Relaxed crystal structures

Rb2Pt3Se4 (Fmmm), relaxed in r2SCAN:
{"group": "Fmmm", "cell": {"a": 6.6, "b": 11.357, "c": 13.391}, "sites": [["Rb", "8i", 0, 0, 0.3563], ["Pt", "4a", 0, 0, 0], ["Pt", "8e", 0.25, 0.25, 0], ["Se", "16m", 0, 0.1668, 0.1184]]}

K2Ni3Se4 (Fmmm), relaxed in r2SCAN:
{"group": "Fmmm", "cell": {"a": 6.053, "b": 10.364, "c": 13.423}, "sites": [["K", "8i", 0, 0, 0.3493], ["Ni", "4a", 0, 0, 0], ["Ni", "8e", 0.25, 0.25, 0], ["Se", "16m", 0, 0.1667, 0.1148]]}

K2Pt3Se4 (Fmmm), relaxed in r2SCAN:
{"group": "Fmmm", "cell": {"a": 6.474, "b": 11.406, "c": 12.898}, "sites": [["K", "8i", 0, 0, 0.3588], ["Pt", "4a", 0, 0, 0], ["Pt", "8e", 0.25, 0.25, 0], ["Se", "16m", 0, 0.1647, 0.1238]]}

K2PdPt2Se4 (Fmmm), relaxed in r2SCAN:
{"group": "Fmmm", "cell": {"a": 6.682, "b": 10.826, "c": 13.225}, "sites": [["K", "8i", 0, 0, 0.3557], ["Pd", "4a", 0, 0, 0], ["Pt", "8e", 0.25, 0.25, 0], ["Se", "16m", 0, 0.1728, 0.1222]]}

Tl2Pt3S4 (Fmmm), relaxed in r2SCAN:
{"group": "Fmmm", "cell": {"a": 6.249, "b": 11.155, "c": 11.965}, "sites": [["Tl", "8i", 0, 0, 0.3575], ["Pt", "4a", 0, 0, 0], ["Pt", "8e", 0.25, 0.25, 0], ["S", "16m", 0, 0.1636, 0.1242]]}
